Relaxed surfaces of MoGa2O6 (P42/mnm)

Miller indices refer to the conventional cell with roughly a = 4.6 Å, c = 8.9 Å. A slab's termination, or an adsorbate's site, needn't be the most stable one. Unless it was free, the lattice is the bulk crystal's, which may come from another functional.

A (110) slab (16 Ga, 8 Mo and 48 O atoms), relaxed in r2SCAN:
72
Lattice="6.477 0 0 0 8.8534 0 0 0 28.163" pbc="T T F"
O 0 0 7.07
O 3.239 2.947 7.947
O 3.239 5.907 7.947
Mo 0 0 8.746
Mo 3.239 4.427 8.896
O 1.277 1.457 9.031
O 5.2 1.457 9.031
O 1.245 4.427 8.981
O 5.232 4.427 8.981
O 1.277 7.396 9.031
O 5.2 7.396 9.031
Ga 0 2.974 9.342
Ga 0 5.879 9.342
Ga 3.239 1.571 9.434
Ga 3.239 7.283 9.434
O 3.239 0 10.384
O 3.239 3.085 10.487
O 3.239 5.768 10.487
O 0 0 11.039
O 0 3.045 11.196
O 0 5.809 11.196
Ga 0 1.423 12.205
Ga 0 7.43 12.205
O 1.982 1.409 12.429
O 4.495 1.409 12.429
Ga 3.239 2.985 12.363
Ga 3.239 5.869 12.363
O 1.982 7.444 12.429
O 4.495 7.444 12.429
Mo 3.239 0 12.624
O 1.932 4.427 12.564
O 4.545 4.427 12.564
Mo 0 4.427 12.665
O 0 0 13.726
O 0 2.931 13.7
O 0 5.922 13.7
O 3.239 0 14.437
O 3.239 2.931 14.463
O 3.239 5.922 14.463
Mo 0 0 15.539
Mo 3.239 4.427 15.498
O 1.306 4.427 15.599
O 5.171 4.427 15.599
O 1.257 1.409 15.734
O 5.22 1.409 15.734
O 1.257 7.444 15.734
O 5.22 7.444 15.734
Ga 0 2.985 15.8
Ga 0 5.869 15.8
Ga 3.239 1.423 15.958
Ga 3.239 7.43 15.958
O 3.239 3.045 16.967
O 3.239 5.809 16.967
O 3.239 0 17.124
O 0 3.085 17.676
O 0 5.768 17.676
O 0 0 17.779
Ga 0 1.571 18.729
Ga 0 7.283 18.729
Ga 3.239 2.974 18.821
Ga 3.239 5.879 18.821
O 1.962 1.457 19.132
O 4.515 1.457 19.132
O 1.962 7.396 19.132
O 4.515 7.396 19.132
O 1.993 4.427 19.182
O 4.484 4.427 19.182
Mo 0 4.427 19.267
Mo 3.239 0 19.417
O 0 2.947 20.216
O 0 5.907 20.216
O 3.239 0 21.093
